Relaxed structures from a DFT study of an O vacancy in a stack of amorphous HfO2 between TiN(001) electrodes

They can include metastable forms and reference structures, such as a clean host or a free molecule. Learned potentials proposed many of the starting structures, and made any amorphous part.

A periodic cell (Hf53N65O105Ti65), relaxed in r2SCAN:
288
Lattice="10.79 0 0 0 10.79 0 -0.3902 -0.1193 27.2244" pbc="T T T"
Ti 2.404 0.71 0.044
Ti 5.698 5.716 0.028
N 1.149 6.935 0.032
Ti 3.241 7.337 0.049
N 0.323 0.308 0.059
N 4.479 1.155 0.05
Ti 6.537 1.671 0.067
N 8.628 1.985 0.066
Ti 10.694 2.306 0.089
Ti 8.164 4.063 0.061
Ti 1.621 4.92 0.053
N 7.775 6.145 0.051
Ti 9.852 6.55 0.083
Ti 7.319 8.134 0.063
Ti 0.752 9.034 0.1
Ti 4.87 9.875 0.075
Ti 9.073 10.768 0.111
N 2.401 0.733 2.132
Ti 4.476 1.147 2.126
N 6.544 1.575 2.136
N 10.703 2.39 2.127
Ti 2.002 2.797 2.097
N 4.057 3.228 2.089
Ti 6.122 3.633 2.092
N 8.201 4.059 2.128
Ti 10.293 4.474 2.088
N 1.574 4.874 2.11
Ti 3.626 5.303 2.087
N 5.71 5.715 2.093
Ti 7.784 6.137 2.142
N 9.864 6.543 2.141
Ti 1.153 6.942 2.142
N 3.23 7.369 2.112
Ti 5.313 7.793 2.13
N 7.371 8.211 2.121
Ti 9.444 8.611 2.081
Ti 2.818 9.447 2.056
N 4.882 9.867 2.139
Ti 6.944 10.304 2.07
N 9.039 10.704 2.15
Ti 0.326 0.328 2.16
Ti 8.623 1.985 2.151
N 0.74 9.032 2.154
N 4.469 1.154 4.249
N 8.623 1.979 4.25
Ti 10.697 2.393 4.222
N 1.982 2.809 4.225
Ti 4.053 3.232 4.215
N 6.128 3.642 4.214
Ti 8.205 4.053 4.228
N 10.285 4.47 4.224
Ti 1.58 4.881 4.208
N 3.64 5.298 4.224
Ti 5.703 5.717 4.221
N 7.795 6.133 4.237
N 1.154 6.96 4.229
Ti 3.224 7.387 4.225
N 5.307 7.793 4.217
Ti 7.388 8.223 4.241
N 9.455 8.623 4.245
Ti 0.738 9.047 4.244
N 2.816 9.454 4.239
Ti 4.887 9.862 4.244
N 6.962 10.282 4.238
N 0.324 0.322 4.269
Ti 2.401 0.724 4.264
Ti 6.549 1.555 4.254
Ti 9.872 6.55 4.255
Ti 9.036 10.692 4.273
N 4.051 3.225 6.331
Ti 6.131 3.63 6.324
N 8.21 4.048 6.333
Ti 10.3 4.471 6.338
N 5.722 5.716 6.306
Ti 7.804 6.121 6.345
Ti 1.135 6.965 6.31
N 3.233 7.379 6.315
Ti 5.331 7.803 6.304
N 7.397 8.207 6.344
Ti 0.32 0.338 6.379
N 2.386 0.756 6.366
Ti 4.458 1.178 6.394
N 6.548 1.56 6.351
Ti 8.617 1.986 6.354
N 10.69 2.398 6.382
Ti 1.963 2.807 6.351
N 1.568 4.887 6.367
Ti 3.651 5.275 6.376
N 9.876 6.541 6.355
Ti 9.475 8.615 6.39
N 0.738 9.046 6.352
Ti 2.806 9.475 6.418
N 4.891 9.875 6.353
Ti 6.966 10.274 6.391
N 9.038 10.696 6.391
Ti 3.239 7.354 8.286
Ti 2.336 0.791 8.427
Ti 6.56 1.545 8.405
Ti 4.054 3.303 8.402
N 6.129 3.634 8.379
Ti 8.201 3.984 8.39
N 10.291 4.471 8.437
Ti 5.721 5.745 8.361
Ti 9.963 6.511 8.425
N 1.171 6.978 8.417
N 5.317 7.8 8.407
Ti 7.393 8.235 8.401
Ti 0.726 9.006 8.403
Ti 4.944 9.807 8.399
N 8.585 1.966 8.522
Ti -0.115 2.46 8.529
N 1.959 2.833 8.458
Ti 1.529 4.889 8.501
N 3.645 5.343 8.533
N 7.814 6.113 8.48
N 2.836 9.427 8.546
Ti 9.028 10.711 8.47
N 0.322 0.344 8.571
N 4.448 1.184 8.553
N 9.497 8.613 8.561
N 6.965 10.248 8.575
O 8.19 4.046 10.441
O 5.743 5.762 10.42
O 10.387 2.301 10.514
O 7.643 8.144 10.486
O 0.763 9.222 10.517
O 2.44 0.584 10.625
O 6.534 1.302 10.583
O 4.074 3.355 10.598
O 1.685 5.199 10.579
Hf 7.703 5.978 10.627
O 9.843 6.494 10.595
Hf 4.442 1.425 10.712
Hf 3.78 5.352 10.724
Hf 2.846 9.261 10.669
O 4.8 10.055 10.651
O 9.009 10.656 10.693
Hf 0.316 0.584 11.186
Hf 8.317 2.222 11.239
O 3.439 7.396 11.155
Hf 9.722 8.507 11.165
Hf 6.785 9.885 11.273
Hf 0.543 5.599 12.163
O 5.728 8.476 12.55
O 8.347 9.024 12.645
O 7.216 3.052 12.729
O 7.645 6.119 12.684
O 1.267 1.389 12.793
O 4.13 1.647 12.775
O 9.579 1.596 12.829
O 4.216 5.411 12.821
O 10.489 7.418 12.781
O 2.611 9.283 12.835
O -0.094 9.938 12.772
O 9.993 4.338 12.928
O 6.973 0.269 12.953
O 1.862 4.006 13.064
Hf 3.995 7.497 13.279
O 1.865 6.612 13.528
Hf 3.757 3.599 13.693
Hf 2.759 0.451 13.766
Hf 7.222 7.778 13.814
Hf 8.991 10.682 13.84
Hf 0.329 2.867 13.924
Hf 7.786 4.471 13.871
Hf 0.839 8.489 14.105
O 5.505 7.159 14.68
O 4.424 10.28 14.708
Hf 6.089 0.722 14.766
O 2.379 2.186 14.869
O 7.416 9.406 15.029
O 4.969 2.332 15.126
O 6.27 4.67 15.111
O 8.025 1.206 15.156
O 2.97 7.887 15.17
O 1.768 10.145 15.205
O 9.016 3.804 15.323
O 10.001 9.511 15.256
O 0.584 4.627 15.407
O 8.196 6.512 15.355
O 3.44 4.508 15.491
Hf 2.049 5.982 15.59
O 0.324 7.152 15.882
Hf 9.761 5.475 16.407
Hf 6.219 6.186 16.391
Hf 3.785 9.405 16.452
Hf 9.038 2.258 16.64
Hf 3.52 2.595 16.606
O 6.173 -0.067 16.729
Hf 0.382 10.541 16.656
Hf 7.975 9.59 16.975
O 3.329 0.647 17.096
O 4.817 7.755 17.115
O 9.319 0.369 17.338
O 7.364 2.385 17.663
O 10.204 3.615 17.672
O 7.693 5.236 17.687
O 2.149 6.332 17.668
O 1.999 9.256 17.729
O 5.036 5.202 17.822
O 7.265 7.835 17.865
O 4.939 2.526 18.029
O 2.366 3.578 17.999
O 10.117 9.066 17.999
O 1.021 1.071 18.076
O 10.057 6.35 18.283
Hf 0.805 7.679 18.464
O 4.493 9.847 18.503
Hf 5.93 0.82 18.663
Hf 6.411 3.836 18.68
O 7.556 10.412 18.855
Hf 3.302 5.201 18.956
Hf 2.668 0.078 19.05
Hf 0.683 2.849 19.101
Hf 5.376 8.062 19.064
Hf 8.319 6.494 19.409
Hf 9.52 10.351 19.621
O 9.722 1.579 19.739
O 3.805 7.022 19.946
O 6.819 2.109 20.067
O 6.391 6.601 20.102
O 0.7 10.073 20.113
O 4.433 0.992 20.188
O 4.709 4.199 20.233
O 7.653 4.521 20.219
O 8.634 8.467 20.201
O 1.956 1.628 20.403
O 2.083 4.35 20.417
O 1.156 7.069 20.354
O 10.357 3.789 20.545
O 5.949 9.309 20.619
O 3.048 9.632 20.762
Hf 8.539 2.78 20.851
O 9.374 6.241 21.194
Hf 3.432 2.843 21.486
Hf 0.446 5.342 21.495
Hf 5.736 5.363 21.689
Hf 1.509 -0.015 21.841
Hf 2.773 7.636 21.761
Hf 4.713 10.429 21.804
O 9.053 10.617 21.783
Hf 7.642 9.053 21.854
O 3.293 0.957 22.549
O 4.966 3.505 22.705
O 4.157 6.168 22.663
O 6.647 7.235 22.657
O 8.416 2.365 22.767
O 1.705 6.234 22.819
O 4.256 8.664 22.784
O 1.697 9.111 22.919
O 0.533 1.215 23.044
O 2.214 3.542 22.952
O 7.09 4.775 23.007
O 6.43 10.378 22.954
O 10.078 4.795 23.113
Hf 8.55 6.189 23.062
O 8.993 8.197 23.103
Hf 9.432 0.995 23.596
Hf 2.953 5.231 24.3
Hf 5.168 7.556 24.305
Hf 5.934 3.595 24.607
Hf 1.722 2.387 24.671
O 5.122 5.556 24.985
O 3.078 7.254 24.987
Hf 2.322 9.273 24.965
O 8.562 10.518 24.952
O 6.114 1.616 25.07
O 10.348 2.302 25.059
O 3.608 3.309 25.098
Hf 9.845 4.318 25.107
O 9.253 6.387 25.052
O 6.939 8.283 25.119
Hf 9.206 8.472 25.118
O 4.541 9.542 25.127
Hf 6.393 10.448 25.068
O 2.127 0.504 25.159
O 7.86 3.892 25.24
O 1.193 4.564 25.151
O 0.337 8.934 25.215
N 1.606 2.639 27.068
N 5.729 3.562 27.061
N 2.431 9.298 27.132
Ti 3.677 3.094 27.208
N 9.902 4.337 27.209
N 3.242 5.184 27.176
N 4.918 7.657 27.196
N 9.037 8.522 27.22
N 6.565 10.212 27.181

A periodic cell (Hf53N65O105Ti65), relaxed in r2SCAN:
288
Lattice="10.79 0 0 0 10.79 0 -0.3902 -0.1193 27.2244" pbc="T T T"
Ti 2.405 0.71 0.046
Ti 5.7 5.715 0.028
N 1.15 6.933 0.032
N 9.429 8.639 -0.003
N 0.325 0.306 0.061
N 4.481 1.153 0.052
Ti 6.539 1.669 0.068
N 8.629 1.983 0.067
Ti 10.695 2.304 0.09
Ti 8.164 4.062 0.062
Ti 1.622 4.918 0.054
N 7.776 6.143 0.052
Ti 9.853 6.549 0.084
Ti 3.242 7.335 0.05
Ti 7.322 8.133 0.065
Ti 0.752 9.033 0.101
Ti 4.873 9.874 0.076
Ti 9.074 10.766 0.112
N 2.402 0.731 2.133
Ti 4.477 1.145 2.127
N 6.545 1.573 2.137
N 10.704 2.388 2.128
Ti 2.002 2.795 2.098
N 4.058 3.226 2.09
Ti 6.123 3.632 2.093
N 8.202 4.057 2.129
Ti 10.293 4.472 2.089
N 1.575 4.872 2.111
Ti 3.627 5.302 2.087
N 5.711 5.713 2.094
Ti 7.784 6.135 2.143
N 9.864 6.541 2.142
Ti 1.154 6.94 2.143
N 3.231 7.367 2.114
Ti 5.313 7.791 2.131
N 7.372 8.209 2.123
Ti 9.445 8.609 2.082
Ti 2.819 9.445 2.057
N 4.883 9.865 2.14
Ti 6.945 10.302 2.071
Ti 0.326 0.326 2.162
Ti 8.623 1.983 2.152
N 0.741 9.03 2.155
N 9.039 10.702 2.151
Ti 10.697 2.391 4.223
N 1.983 2.807 4.226
Ti 4.054 3.231 4.215
N 6.128 3.64 4.215
Ti 8.205 4.051 4.229
N 10.285 4.468 4.225
Ti 1.581 4.879 4.209
N 3.64 5.296 4.224
Ti 5.703 5.715 4.221
N 7.795 6.131 4.237
N 1.154 6.958 4.23
Ti 3.224 7.385 4.226
N 5.307 7.791 4.218
Ti 7.388 8.221 4.242
N 9.455 8.621 4.247
Ti 0.739 9.045 4.245
N 2.816 9.452 4.24
Ti 4.887 9.86 4.245
N 6.962 10.28 4.239
N 0.324 0.32 4.27
Ti 2.401 0.723 4.265
N 4.47 1.152 4.25
Ti 6.549 1.553 4.255
N 8.623 1.977 4.251
Ti 9.873 6.548 4.256
Ti 9.037 10.69 4.275
N 4.05 3.223 6.332
Ti 6.13 3.628 6.325
N 8.21 4.046 6.334
Ti 10.299 4.469 6.339
N 5.721 5.714 6.306
Ti 7.803 6.119 6.346
Ti 1.135 6.963 6.312
N 3.232 7.377 6.316
Ti 5.33 7.801 6.305
N 7.396 8.205 6.345
Ti 0.32 0.336 6.38
N 2.386 0.754 6.367
Ti 4.458 1.176 6.394
N 6.548 1.558 6.352
Ti 8.616 1.984 6.355
N 10.69 2.396 6.383
Ti 1.963 2.805 6.351
N 1.567 4.885 6.368
Ti 3.65 5.273 6.377
N 9.876 6.539 6.356
Ti 9.475 8.613 6.391
N 0.738 9.044 6.354
Ti 2.806 9.473 6.419
N 4.89 9.873 6.354
Ti 6.965 10.272 6.392
N 9.038 10.693 6.392
Ti 3.238 7.352 8.288
Ti 2.333 0.789 8.428
Ti 6.559 1.544 8.406
Ti 4.054 3.3 8.403
N 6.129 3.632 8.379
Ti 8.201 3.981 8.39
N 10.29 4.468 8.438
Ti 5.72 5.742 8.361
Ti 9.962 6.509 8.426
N 1.17 6.976 8.419
N 5.316 7.797 8.408
Ti 7.391 8.232 8.402
Ti 0.725 9.005 8.404
Ti 4.942 9.805 8.401
N 8.585 1.963 8.523
Ti -0.116 2.457 8.53
N 1.958 2.831 8.458
Ti 1.528 4.886 8.501
N 3.644 5.34 8.532
N 7.813 6.11 8.48
N 2.834 9.425 8.547
Ti 9.028 10.708 8.47
N 0.32 0.341 8.57
N 4.447 1.181 8.553
N 9.496 8.611 8.561
N 6.963 10.245 8.576
O 8.189 4.043 10.442
O 5.742 5.76 10.419
O 10.386 2.297 10.515
O 7.641 8.142 10.486
O 0.759 9.224 10.522
O 2.436 0.582 10.627
O 6.532 1.3 10.584
O 4.072 3.351 10.596
O 1.685 5.193 10.578
Hf 7.702 5.975 10.627
O 9.841 6.492 10.594
O 4.798 10.053 10.649
Hf 4.439 1.421 10.713
Hf 3.78 5.348 10.723
Hf 2.843 9.259 10.671
O 9.005 10.654 10.698
O 3.435 7.392 11.15
Hf 0.311 0.581 11.195
Hf 8.315 2.22 11.241
Hf 9.72 8.502 11.167
Hf 6.784 9.884 11.272
Hf 0.546 5.595 12.164
O 5.721 8.473 12.546
O 8.342 9.019 12.646
O 7.217 3.051 12.732
O 7.642 6.118 12.683
O 1.264 1.387 12.796
O 4.125 1.642 12.776
O 9.577 1.595 12.831
O 4.216 5.404 12.817
O 10.493 7.414 12.777
O 2.619 9.279 12.834
O -0.101 9.934 12.787
O 9.994 4.338 12.934
O 6.97 0.269 12.954
O 1.859 4.003 13.064
Hf 3.987 7.492 13.277
O 1.872 6.608 13.526
Hf 3.755 3.595 13.692
Hf 2.754 0.443 13.765
Hf 7.209 7.778 13.811
Hf 8.983 10.681 13.837
Hf 0.329 2.866 13.929
Hf 7.785 4.474 13.872
Hf 0.832 8.471 14.119
O 5.493 7.155 14.681
O 4.417 10.283 14.715
Hf 6.088 0.719 14.77
O 2.382 2.185 14.869
O 7.388 9.404 15.023
O 4.972 2.334 15.125
O 6.274 4.672 15.117
O 8.028 1.199 15.166
O 2.96 7.888 15.174
O 1.746 10.14 15.196
O 9.017 3.815 15.326
O 9.956 9.53 15.293
O 0.588 4.626 15.419
O 8.192 6.518 15.354
O 3.44 4.512 15.487
Hf 2.052 5.982 15.601
O 0.309 7.155 15.821
Hf 9.763 5.489 16.401
Hf 6.221 6.192 16.393
Hf 3.782 9.402 16.455
Hf 9.041 2.268 16.64
Hf 3.525 2.596 16.606
O 6.184 -0.059 16.731
Hf 0.384 10.557 16.66
Hf 7.999 9.598 16.953
O 3.324 0.647 17.088
O 4.812 7.753 17.119
O 9.329 0.39 17.364
O 7.369 2.391 17.668
O 10.205 3.62 17.68
O 7.696 5.242 17.691
O 2.123 6.348 17.678
O 2.004 9.26 17.732
O 5.034 5.2 17.818
O 7.269 7.846 17.852
O 4.942 2.519 18.03
O 2.371 3.587 17.996
O 10.123 9.078 17.997
O 1.028 1.077 18.085
O 10.065 6.378 18.273
Hf 0.809 7.711 18.512
O 4.499 9.856 18.499
Hf 5.943 0.819 18.666
Hf 6.41 3.838 18.681
O 7.566 10.406 18.849
Hf 3.303 5.212 18.954
Hf 2.677 0.086 19.05
Hf 0.687 2.859 19.103
Hf 5.388 8.073 19.061
Hf 8.325 6.497 19.407
Hf 9.519 10.361 19.614
O 9.737 1.583 19.762
O 3.807 7.031 19.942
O 6.828 2.109 20.071
O 6.395 6.611 20.098
O 0.705 10.047 20.105
O 4.437 0.998 20.189
O 4.709 4.205 20.23
O 7.646 4.526 20.225
O 8.642 8.467 20.199
O 1.956 1.626 20.408
O 2.084 4.354 20.415
O 1.159 7.073 20.383
O 10.358 3.8 20.544
O 5.957 9.321 20.617
O 3.055 9.635 20.763
Hf 8.543 2.788 20.856
O 9.379 6.239 21.195
Hf 3.435 2.843 21.486
Hf 0.454 5.34 21.507
Hf 5.745 5.365 21.685
Hf 1.51 -0.02 21.836
Hf 2.785 7.635 21.77
Hf 4.718 10.434 21.807
O 9.06 10.615 21.783
Hf 7.649 9.054 21.852
O 3.294 0.957 22.55
O 4.97 3.504 22.702
O 4.165 6.168 22.665
O 6.655 7.234 22.652
O 8.421 2.363 22.769
O 1.714 6.233 22.83
O 4.269 8.665 22.783
O 1.707 9.112 22.921
O 0.539 1.208 23.046
O 2.214 3.542 22.95
O 7.093 4.774 23.008
O 6.437 10.378 22.956
O 10.08 4.793 23.116
Hf 8.553 6.19 23.062
O 8.998 8.198 23.104
Hf 9.436 0.993 23.596
Hf 2.956 5.232 24.307
Hf 5.172 7.555 24.306
Hf 5.936 3.594 24.606
Hf 1.724 2.385 24.67
O 5.125 5.555 24.988
O 3.084 7.255 24.988
Hf 2.325 9.275 24.969
O 8.565 10.517 24.954
O 6.116 1.615 25.07
O 10.351 2.3 25.059
O 3.611 3.306 25.097
Hf 9.845 4.316 25.109
O 9.255 6.385 25.053
O 6.942 8.281 25.119
Hf 9.209 8.47 25.12
O 4.544 9.542 25.128
Hf 6.396 10.447 25.069
O 2.129 0.504 25.163
O 7.861 3.89 25.241
O 1.195 4.561 25.153
O 0.339 8.933 25.216
N 1.607 2.638 27.069
N 5.73 3.56 27.063
N 2.433 9.297 27.135
Ti 3.679 3.093 27.209
N 9.903 4.335 27.211
N 3.243 5.182 27.174
N 4.92 7.656 27.197
N 6.567 10.21 27.182

A periodic cell (Hf53N65O105Ti65), relaxed in r2SCAN:
288
Lattice="10.79 0 0 0 10.79 0 -0.3902 -0.1193 27.2244" pbc="T T T"
Ti 2.404 0.712 0.046
Ti 5.697 5.718 0.03
N 1.148 6.936 0.035
N 9.426 8.641 0
N 0.323 0.31 0.062
N 4.479 1.158 0.054
Ti 6.538 1.673 0.07
N 8.627 1.987 0.068
Ti 10.693 2.308 0.093
Ti 8.162 4.066 0.061
Ti 1.622 4.922 0.056
N 7.773 6.147 0.055
Ti 9.851 6.548 0.086
Ti 3.24 7.338 0.051
Ti 7.318 8.138 0.066
Ti 0.75 9.037 0.101
Ti 4.866 9.876 0.076
Ti 9.072 10.768 0.112
N 2.401 0.738 2.133
Ti 4.476 1.153 2.129
N 6.544 1.581 2.14
N 10.703 2.396 2.131
Ti 2.002 2.803 2.101
N 4.057 3.233 2.093
Ti 6.122 3.64 2.099
N 8.201 4.064 2.131
Ti 10.292 4.48 2.092
N 1.574 4.88 2.115
Ti 3.625 5.309 2.091
N 5.709 5.721 2.097
Ti 7.783 6.143 2.144
N 9.863 6.548 2.145
Ti 1.153 6.947 2.144
N 3.229 7.374 2.116
Ti 5.312 7.798 2.132
N 7.37 8.216 2.124
Ti 9.444 8.615 2.084
Ti 2.817 9.452 2.06
N 4.882 9.872 2.14
Ti 6.944 10.309 2.074
Ti 0.325 0.333 2.163
Ti 8.622 1.99 2.152
N 0.74 9.037 2.156
N 9.038 10.709 2.151
Ti 10.696 2.402 4.226
N 1.983 2.818 4.228
Ti 4.054 3.242 4.219
N 6.128 3.651 4.22
Ti 8.206 4.062 4.233
N 10.285 4.479 4.228
Ti 1.581 4.89 4.215
N 3.639 5.307 4.231
Ti 5.702 5.726 4.225
N 7.794 6.142 4.239
N 1.154 6.969 4.234
Ti 3.224 7.395 4.23
N 5.306 7.802 4.221
Ti 7.387 8.232 4.243
N 9.455 8.632 4.248
Ti 0.739 9.055 4.246
N 2.816 9.463 4.241
Ti 4.887 9.872 4.246
N 6.962 10.292 4.24
N 0.324 0.331 4.269
Ti 2.402 0.734 4.265
N 4.47 1.164 4.252
Ti 6.55 1.565 4.258
N 8.623 1.989 4.256
Ti 9.873 6.56 4.26
Ti 9.036 10.702 4.276
N 4.052 3.238 6.338
Ti 6.132 3.643 6.33
N 8.211 4.061 6.338
Ti 10.299 4.483 6.342
N 5.72 5.729 6.31
Ti 1.139 6.978 6.319
N 3.232 7.391 6.323
Ti 5.327 7.816 6.308
N 7.395 8.221 6.344
Ti 0.322 0.349 6.375
N 2.389 0.768 6.366
Ti 4.461 1.191 6.395
N 6.549 1.574 6.357
Ti 8.617 2.001 6.366
N 10.691 2.41 6.384
Ti 1.965 2.819 6.352
N 1.568 4.899 6.373
Ti 3.651 5.29 6.387
Ti 7.801 6.133 6.351
N 9.876 6.554 6.355
Ti 9.476 8.63 6.391
N 0.739 9.058 6.354
Ti 2.808 9.486 6.419
N 4.891 9.888 6.355
Ti 6.965 10.288 6.39
N 9.039 10.71 6.392
Ti 3.236 7.369 8.301
Ti 2.34 0.809 8.428
Ti 6.557 1.558 8.413
Ti 4.058 3.318 8.411
N 6.132 3.651 8.385
Ti 8.208 4.008 8.396
N 10.292 4.487 8.439
Ti 5.705 5.757 8.365
Ti 9.965 6.534 8.412
N 1.17 6.989 8.435
N 5.314 7.816 8.411
Ti 7.388 8.255 8.398
Ti 0.727 9.029 8.405
Ti 4.943 9.826 8.401
Ti -0.105 2.467 8.529
N 1.963 2.846 8.46
Ti 1.53 4.896 8.493
N 7.809 6.133 8.477
N 2.835 9.446 8.543
Ti 9.032 10.724 8.469
N 0.325 0.355 8.552
N 4.452 1.2 8.559
N 8.586 1.985 8.56
N 3.635 5.356 8.556
N 9.496 8.632 8.561
N 6.964 10.266 8.565
O 8.233 4.095 10.446
O 5.722 5.772 10.431
O 10.438 2.312 10.514
O 7.636 8.169 10.482
O 0.763 9.254 10.525
O 2.44 0.622 10.607
O 6.542 1.303 10.596
O 4.108 3.38 10.597
Hf 7.662 6.015 10.608
O 9.848 6.538 10.594
Hf 4.441 1.449 10.735
O 1.674 5.15 10.657
Hf 2.845 9.294 10.671
O 4.8 10.073 10.653
O 9.009 10.677 10.687
Hf 3.742 5.364 10.754
O 3.413 7.419 11.142
Hf 0.349 0.601 11.24
Hf 8.36 2.236 11.168
Hf 9.7 8.577 11.166
Hf 6.775 9.915 11.289
Hf 0.376 5.705 12.068
O 5.747 8.463 12.546
O 8.316 9.059 12.636
O 7.222 3.064 12.666
O 7.682 6.122 12.672
O 9.604 1.586 12.777
O 4.15 1.674 12.788
O 4.258 5.513 12.835
O 10.365 7.468 12.814
O 2.701 9.354 12.818
O -0.112 9.933 12.768
O 1.347 1.321 12.861
O 6.917 0.236 13.005
O 10.079 4.329 12.963
Hf 4.016 7.575 13.266
O 2.189 3.799 13.43
O 1.728 6.537 13.467
Hf 2.877 0.441 13.848
Hf 4.157 3.694 13.789
Hf 7.771 4.461 13.835
Hf 7.242 7.768 13.825
Hf 8.993 10.694 13.823
Hf 0.423 2.83 13.96
Hf 0.77 8.42 14.206
O 5.524 7.182 14.694
O 4.47 10.076 14.72
Hf 6.096 0.554 14.869
O 6.058 4.583 14.892
O 8.001 1.216 15.12
O 2.945 7.715 15.133
O 7.532 9.358 15.061
O 4.767 2.084 15.151
O 1.853 9.96 15.186
O 1.927 1.768 15.29
O 8.097 6.405 15.34
O 10.097 9.633 15.291
O 8.879 3.803 15.359
Hf 2.016 5.779 15.445
O 0.519 4.477 15.466
O 3.467 4.345 15.61
O 0.261 7.053 15.821
Hf 0.596 0.346 16.271
Hf 9.711 5.386 16.432
Hf 6.146 6.101 16.361
Hf 3.722 9.224 16.466
Hf 8.92 2.235 16.648
Hf 3.41 2.469 16.702
O 6.286 10.645 16.77
Hf 8.205 9.535 17.005
O 3.346 0.46 17.056
O 4.806 7.604 17.138
O 9.537 0.403 17.246
O 2.097 6.234 17.551
O 7.275 2.32 17.677
O 10.151 3.523 17.684
O 7.609 5.164 17.653
O 4.993 5.095 17.8
O 2.075 9.099 17.807
O 7.274 7.797 17.882
O 1.158 1.126 18.047
O 2.33 3.564 18.037
O 4.877 2.394 18.054
O 9.955 8.886 18.115
O 10.028 6.207 18.281
Hf 0.761 7.637 18.367
O 4.536 9.763 18.483
Hf 5.967 0.719 18.679
Hf 6.334 3.775 18.716
O 7.71 10.434 18.809
Hf 3.25 5.226 18.917
Hf 2.674 -0.027 19.029
Hf 0.674 2.825 19.137
Hf 5.43 8.023 19.057
Hf 8.309 6.462 19.397
Hf 9.561 10.258 19.7
O 9.755 1.512 19.767
O 3.822 6.994 19.937
O 6.809 2.032 20.09
O 6.385 6.541 20.113
O 0.753 10.074 20.081
O 4.424 0.915 20.164
O 4.684 4.163 20.224
O 7.647 4.456 20.187
O 1.16 7.033 20.273
O 8.574 8.417 20.269
O 1.96 1.61 20.418
O 2.068 4.344 20.416
O 10.344 3.758 20.57
O 5.993 9.337 20.584
Hf 8.54 2.722 20.837
O 3.063 9.591 20.771
O 9.358 6.205 21.185
Hf 3.413 2.833 21.471
Hf 0.44 5.339 21.471
Hf 5.714 5.328 21.69
Hf 2.782 7.624 21.73
Hf 1.531 -0.009 21.837
Hf 4.719 10.415 21.788
O 9.095 10.56 21.823
Hf 7.627 9.024 21.904
O 3.307 0.941 22.546
O 4.961 3.485 22.7
O 4.146 6.147 22.659
O 6.643 7.218 22.667
O 8.429 2.331 22.76
O 1.694 6.236 22.794
O 4.277 8.633 22.762
O 1.711 9.108 22.917
O 2.217 3.534 22.952
O 7.082 4.752 23.001
O 6.422 10.378 22.962
O 0.553 1.204 23.056
O 10.088 4.791 23.119
Hf 8.55 6.16 23.059
O 9.007 8.157 23.115
Hf 9.451 0.98 23.608
Hf 2.945 5.231 24.287
Hf 5.165 7.549 24.304
Hf 5.93 3.59 24.599
Hf 1.726 2.384 24.673
O 5.119 5.551 24.984
O 3.072 7.25 24.984
Hf 2.317 9.27 24.957
O 8.558 10.507 24.956
O 6.112 1.616 25.078
O 10.354 2.297 25.065
O 3.609 3.312 25.1
Hf 9.847 4.313 25.108
O 9.249 6.374 25.064
O 6.936 8.284 25.119
Hf 9.204 8.457 25.121
O 4.536 9.537 25.121
Hf 6.386 10.448 25.069
O 2.132 0.502 25.166
O 7.859 3.891 25.24
O 1.194 4.563 25.153
O 0.332 8.937 25.217
N 1.607 2.642 27.073
N 5.728 3.564 27.069
N 2.429 9.299 27.133
Ti 3.677 3.099 27.212
N 9.902 4.338 27.212
N 3.242 5.186 27.184
N 4.917 7.659 27.199
N 6.563 10.214 27.183
